Monoclinic CsGeF3 from first principles

This crystal was derived from KGeF3 (P21/m; itself a constructed crystal) by replacing K by Cs.

The geometry is from r2SCAN (our DFT code, 500 eV cutoff) under symmetry constraints. Single-point runs followed with the hybrid HSE06 (VASP). Values from PBEsol (our DFT code) and the machine-learned potential SevenNet-l3i5+D3(BJ) follow a separate relaxation.

Computing times, on virtual CPUs of a shared AMD EPYC server
Method | k-points | One run
r2SCAN (our DFT code) | 5×4×4 | 66 s on 1 CPU
PBEsol (our DFT code) | 5×4×4 | 26 s on 1 CPU
mBJ (VASP) | 5×4×4 | not given
MGGAC (VASP) | 5×4×4 | not given
HSE06 (VASP) | 3×3×2 | not given
HISS (our DFT code) | 3×3×2 | 46 s on 1 CPU
HSE06+BSE (VASP) | 5×4×3 | not given
SevenNet-l3i5+D3(BJ) | n/a | under 1 s on 1 CPU
One run is the wall time to compute the 10-atom cell from scratch, at fixed geometry with those k-points, plus any analysis of its bands, orbitals and charges, which differs between methods. The time of a method with +BSE in its name includes its semilocal bands and screening, but not the run whose gap it borrows.

The crystal is monoclinic, P21/m (No. 11), with a = 5.204 Å, b = 6.005 Å, c = 7.688 Å, β = 108.5°. Its sites are F 2e (0.219, 3/4, 0.142), 4f (0.331, 0.032, 0.682); Cs 2e (0.157, 1/4, 0.295); Ge 2e (0.571, 3/4, 0.142). Ge has 3 F at 1.83 Å.

Property | r2SCAN | HSE06 | PBEsol | SevenNet-l3i5+D3(BJ)
Band gap (eV) | 4.25 | 4.91 | 3.73 | n/a
Formation energy (eV/atom) | −2.650 | n/a | −2.485 | −2.570
Volume per atom (Å³) | 22.78 | n/a | 22.39 | 22.76
Mean static permittivity | 5.0 | n/a | 5.9 | n/a
Bulk modulus (GPa) | n/a | n/a | 14 | 14
Mean electronic permittivity | 2.32 | n/a | 2.46 | n/a
Shear modulus (GPa) | n/a | n/a | 6 | 7
Debye temperature from elasticity (K) | n/a | n/a | 152 | 157

In r2SCAN the gap is direct; the valence edge is mainly Ge s, F p and Ge p. Excitons were added by the Bethe-Salpeter equation (HSE06+BSE, in VASP), on PBEsol bands moved rigidly to the gap of HSE06. In tests, such excitons' binding energies lay up to 35% above those of published calculations. The ions are held still. In a polar crystal their screening weakens the real binding, at times severalfold if it is well under 1 eV. The equation's k-mesh and limited bands can put its refractive index 5% off, or 10% near the absorption edge. HSE06's gap is often 1 to 3 eV too narrow in a wide-gap crystal, and about 1 eV in a thin film, which puts the excitons too low by as much, and an index up to 15% too high. In HSE06+BSE, the lowest direct exciton's binding energy is 1.63 eV, the lowest bright exciton's energy is 3.28 eV and the mean refractive index at 589 nm is 1.77. The binding energy counts from the smallest direct gap, and that exciton is bright.

At 0 K, r2SCAN finds no imaginary vibration at the zone centre.